Relaxed surfaces of Sc3Hf2Sb3 (P63/mcm)

Miller indices refer to the conventional cell with roughly a = 8.5 Å, c = 5.8 Å. A slab's termination, or an adsorbate's site, needn't be the most stable one. Unless it was free, the lattice is the bulk crystal's, which may come from another functional.

A (10-10) slab (8 Hf, 12 Sb and 12 Sc atoms), relaxed in r2SCAN with the first 12 atoms held:
32
Lattice="5.7856 0 0 0 8.462 0 0 0 27.7882" pbc="T T F"
Sc 4.339 3.152 11.092
Sc 1.446 5.31 11.092
Sb 4.339 0.983 12.96
Sc 1.446 2.074 12.96
Sc 4.339 6.388 12.96
Sb 1.446 7.479 12.96
Sc 4.339 3.152 14.828
Sc 1.446 5.31 14.828
Hf 0 0 15.403
Hf 2.893 0 15.403
Sb 1.446 2.607 15.773
Sb 4.339 5.855 15.773
Sc 1.446 1.223 7.732
Sc 4.339 7.239 7.732
Sb 4.339 1.641 7.959
Sb 1.446 6.821 7.959
Hf 0 4.231 8.228
Hf 2.893 4.231 8.228
Sb 1.446 2.613 10.235
Sb 4.339 5.849 10.235
Hf 0 0 10.43
Hf 2.893 0 10.43
Sb 4.339 1.607 17.536
Sb 1.446 6.855 17.536
Hf 0 4.231 17.923
Hf 2.893 4.231 17.923
Sc 1.446 1.131 18.288
Sc 4.339 7.331 18.288
Sc 4.339 2.646 20.229
Sc 1.446 5.816 20.229
Sb 1.446 2.933 20.454
Sb 4.339 5.529 20.454

A (10-10) slab (8 Hf, 12 Sb and 12 Sc atoms), relaxed in r2SCAN:
32
Lattice="5.7856 0 0 0 8.462 0 0 0 29.6566" pbc="T T F"
Sb 1.446 3.412 7.497
Sc 4.339 2.941 7.618
Sc 1.446 1.232 9.479
Sc 4.339 7.192 9.517
Hf 2.916 4.233 9.999
Hf 5.763 4.233 9.999
Sb 1.446 6.84 10.008
Sb 4.339 1.553 10.131
Sb 1.446 2.635 12.058
Sb 4.339 5.836 12.087
Hf 0.004 8.458 12.328
Hf 2.889 8.458 12.328
Sc 4.339 3.106 12.926
Sc 1.446 5.387 12.915
Sb 4.339 0.969 14.824
Sc 1.446 2.04 14.816
Sc 4.339 6.422 14.841
Sb 1.446 7.493 14.833
Sc 4.339 3.075 16.741
Sc 1.446 5.356 16.731
Hf 2.897 0.003 17.329
Hf 5.782 0.003 17.329
Sb 1.446 2.626 17.57
Sb 4.339 5.827 17.599
Sb 1.446 6.909 19.525
Sb 4.339 1.622 19.648
Hf 0.023 4.229 19.658
Hf 2.87 4.229 19.658
Sc 1.446 1.27 20.139
Sc 4.339 7.23 20.178
Sc 1.446 5.521 22.039
Sb 4.339 5.05 22.16

A (0001) slab (8 Hf, 12 Sb and 12 Sc atoms), relaxed in r2SCAN:
32
Lattice="8.462 0 0 -4.231 7.3283 0 0 0 26.5713" pbc="T T F"
Hf 0 4.886 7.706
Sb 3.245 0.051 8.695
Sb 6.795 2.784 8.695
Sb 2.653 4.493 8.695
Sc 1.102 1.985 9.152
Sc -3.063 5.381 9.152
Sc 1.961 7.29 9.152
Hf 4.231 2.443 10.263
Hf 0 4.886 10.397
Sc -1.093 1.91 11.81
Sc 3.123 5.427 11.81
Sc -2.03 7.32 11.81
Sb 5.203 0.027 11.861
Sb 1.652 2.809 11.861
Sb 5.837 4.493 11.861
Hf 4.231 2.443 13.309
Hf 0 4.886 13.262
Sb -1.606 2.835 14.711
Sb 2.579 4.519 14.711
Sb -0.972 7.302 14.711
Sc 6.261 0.008 14.761
Sc 1.108 1.902 14.761
Sc 5.324 5.418 14.761
Hf 4.231 2.443 16.174
Hf 0 4.886 16.308
Sc 2.27 0.038 17.42
Sc 7.294 1.947 17.42
Sc 3.129 5.343 17.42
Sb 1.578 2.836 17.876
Sb -2.564 4.544 17.876
Sb 0.986 7.277 17.876
Hf 4.231 2.443 18.866

A (11-22) slab (20 Hf, 30 Sb and 30 Sc atoms), relaxed in r2SCAN:
80
Lattice="10.2508 0 0 0 14.6566 0 0 0 25.8306" pbc="T T F"
Sb 6.722 0 7.42
Sb 6.129 4.485 7.726
Sb 6.129 10.172 7.726
Sc 1.748 1.924 7.805
Sc 1.748 12.732 7.805
Hf 8.257 2.415 8.144
Sb 0.232 4.44 8.116
Sb 0.232 10.217 8.116
Hf 8.257 12.242 8.144
Hf 3.238 4.704 8.203
Hf 3.238 9.952 8.203
Sc 5.898 7.328 8.368
Sc 0.506 7.328 8.531
Sb 10.051 0 8.632
Sc 4.96 1.86 8.758
Sc 4.96 12.796 8.758
Sb 3.226 7.328 9.618
Sc 8.303 5.41 9.883
Sc 8.303 9.247 9.883
Sc 7.494 0 10.424
Sb 2.769 2.815 10.357
Sb 2.769 11.842 10.357
Hf 10.031 2.449 10.454
Hf 4.889 4.914 10.529
Hf 4.889 9.742 10.529
Hf 10.031 12.207 10.454
Sc 2.297 0 10.577
Sb 7.045 2.809 10.795
Sb 7.045 11.847 10.795
Sc 1.509 5.468 11.114
Sc 1.509 9.188 11.114
Sb 6.558 7.328 11.201
Sb 10.018 0 12.213
Sc 4.839 1.864 12.365
Sc 4.839 12.792 12.365
Sb 9.497 4.512 12.598
Sb 9.497 10.144 12.598
Hf 1.406 2.437 12.915
Hf 6.531 4.878 12.915
Sc 3.968 7.328 12.858
Hf 6.531 9.778 12.915
Hf 1.406 12.219 12.915
Sc 9.094 7.328 12.973
Sb 3.565 4.512 13.233
Sb 3.565 10.144 13.233
Sc 8.223 1.864 13.465
Sc 8.223 12.792 13.465
Sb 3.044 0 13.618
Sb 6.504 7.328 14.629
Sc 1.302 5.468 14.717
Sc 1.302 9.188 14.717
Sb 6.017 2.809 15.035
Sb 6.017 11.847 15.035
Sc 0.514 0 15.253
Hf 8.173 4.914 15.301
Hf 8.173 9.742 15.301
Sc 5.568 0 15.407
Hf 3.031 2.449 15.377
Hf 3.031 12.207 15.377
Sb 0.042 2.815 15.474
Sb 0.042 11.842 15.474
Sc 4.759 5.41 15.948
Sc 4.759 9.247 15.948
Sb 9.836 7.328 16.213
Sc 8.102 1.86 17.072
Sc 8.102 12.796 17.072
Sb 3.011 0 17.198
Sc 2.305 7.328 17.3
Sc 7.163 7.328 17.463
Hf 9.824 4.704 17.628
Hf 9.824 9.952 17.628
Hf 4.805 2.415 17.686
Sb 2.579 4.44 17.715
Sb 2.579 10.217 17.715
Hf 4.805 12.242 17.686
Sc 1.063 1.924 18.025
Sc 1.063 12.732 18.025
Sb 6.933 4.485 18.104
Sb 6.933 10.172 18.104
Sb 6.34 0 18.411

A (10-12) slab (16 Hf, 24 Sb and 24 Sc atoms), relaxed in r2SCAN:
64
Lattice="8.462 0 0 0 15.7572 0 0 0 25.138" pbc="T T F"
Sb 6.888 4.082 7.381
Sb 5.805 11.961 7.381
Sc 1.057 3.318 8.135
Sc 3.174 11.197 8.135
Sb 3.298 1.441 8.228
Hf 8.371 6.492 8.187
Sb 0.933 9.319 8.228
Hf 4.322 14.37 8.187
Sc 6.22 1.674 8.74
Sc 6.473 9.552 8.74
Hf 4.307 4.279 8.944
Hf 8.386 12.158 8.944
Sb 5.753 6.87 9.43
Sc 3.035 7.725 9.445
Sb 6.94 14.748 9.43
Sc 1.196 15.604 9.445
Sb 1.662 5.256 10.136
Sb 2.569 13.135 10.136
Sc 7.366 4.435 10.495
Sc 5.327 12.314 10.495
Hf 8.437 7.739 10.749
Hf 4.256 15.618 10.749
Sc 2.203 2.642 11.204
Sc 2.028 10.52 11.204
Sb 5.211 2.671 11.272
Sb 7.482 10.549 11.272
Hf 4.21 5.48 11.646
Hf 0.021 13.359 11.646
Sc 7.405 0.923 11.912
Sc 5.288 8.802 11.912
Sb 1.663 0.039 12.339
Sb 2.568 7.918 12.339
Sb 6.799 6.334 12.799
Sb 5.894 14.212 12.799
Sc 1.057 5.45 13.226
Sc 3.174 13.328 13.226
Hf 4.252 0.893 13.492
Hf 8.441 8.771 13.492
Sb 3.251 3.702 13.866
Sc 6.259 3.731 13.934
Sb 0.98 11.581 13.866
Sc 6.434 11.61 13.934
Hf 4.206 6.512 14.389
Hf 0.025 14.391 14.389
Sc 1.096 1.938 14.643
Sc 3.135 9.816 14.643
Sb 6.8 1.117 15.002
Sb 5.893 8.995 15.002
Sc 7.266 6.526 15.692
Sb 1.522 7.382 15.708
Sc 5.427 14.405 15.692
Sb 2.709 15.261 15.708
Hf 4.155 2.094 16.194
Hf 0.076 9.973 16.194
Sc 2.242 4.699 16.398
Sc 1.989 12.578 16.398
Sb 5.164 4.932 16.91
Sb 7.529 12.811 16.91
Sc 7.405 3.055 17.003
Hf 4.14 7.76 16.951
Sc 5.288 10.934 17.003
Hf 0.091 15.639 16.951
Sb 1.574 2.291 17.757
Sb 2.657 10.169 17.757

A (10-10) slab (16 Hf, 24 Sb and 24 Sc atoms), relaxed in r2SCAN:
64
Lattice="5.7856 0 0 0 16.9239 0 0 0 29.6566" pbc="T T F"
Sb 1.446 11.333 7.303
Sb 4.339 14.053 7.303
Sc 4.339 11.189 7.511
Sc 1.446 14.197 7.511
Sc 1.446 9.6 9.535
Sc 4.339 15.786 9.535
Sc 1.446 1.248 9.59
Sc 4.339 7.214 9.59
Sb 4.339 1.675 9.836
Sb 1.446 6.787 9.836
Hf 0 12.693 9.84
Hf 2.893 12.693 9.84
Hf 0 4.231 10.095
Hf 2.893 4.231 10.095
Sb 4.339 10.016 10.148
Sb 1.446 15.37 10.148
Sb 1.446 11.117 12.031
Sb 4.339 14.269 12.031
Sb 1.446 2.631 12.12
Sb 4.339 5.831 12.12
Hf 2.894 8.465 12.33
Hf 5.785 8.465 12.33
Hf 0.001 16.921 12.33
Hf 2.892 16.921 12.33
Sc 4.339 3.054 12.869
Sc 1.446 5.408 12.869
Sc 4.339 11.552 12.872
Sc 1.446 13.834 12.872
Sb 4.339 0.953 14.828
Sc 1.446 1.974 14.828
Sc 4.339 6.488 14.828
Sb 1.446 7.509 14.828
Sb 4.339 9.474 14.828
Sc 1.446 10.551 14.828
Sc 4.339 14.835 14.828
Sb 1.446 15.912 14.828
Sc 4.339 3.054 16.787
Sc 1.446 5.408 16.787
Sc 4.339 11.552 16.784
Sc 1.446 13.834 16.784
Hf 2.894 8.465 17.327
Hf 5.785 8.465 17.327
Hf 0.001 16.921 17.327
Hf 2.892 16.921 17.327
Sb 1.446 2.631 17.537
Sb 4.339 5.831 17.537
Sb 1.446 11.117 17.626
Sb 4.339 14.269 17.626
Sb 4.339 10.016 19.509
Sb 1.446 15.37 19.509
Hf 0 4.231 19.561
Hf 2.893 4.231 19.561
Sb 4.339 1.675 19.821
Sb 1.446 6.787 19.821
Hf 0 12.693 19.817
Hf 2.893 12.693 19.817
Sc 1.446 1.248 20.067
Sc 4.339 7.214 20.067
Sc 1.446 9.6 20.121
Sc 4.339 15.786 20.121
Sc 4.339 11.189 22.146
Sc 1.446 14.197 22.146
Sb 1.446 11.333 22.354
Sb 4.339 14.053 22.354
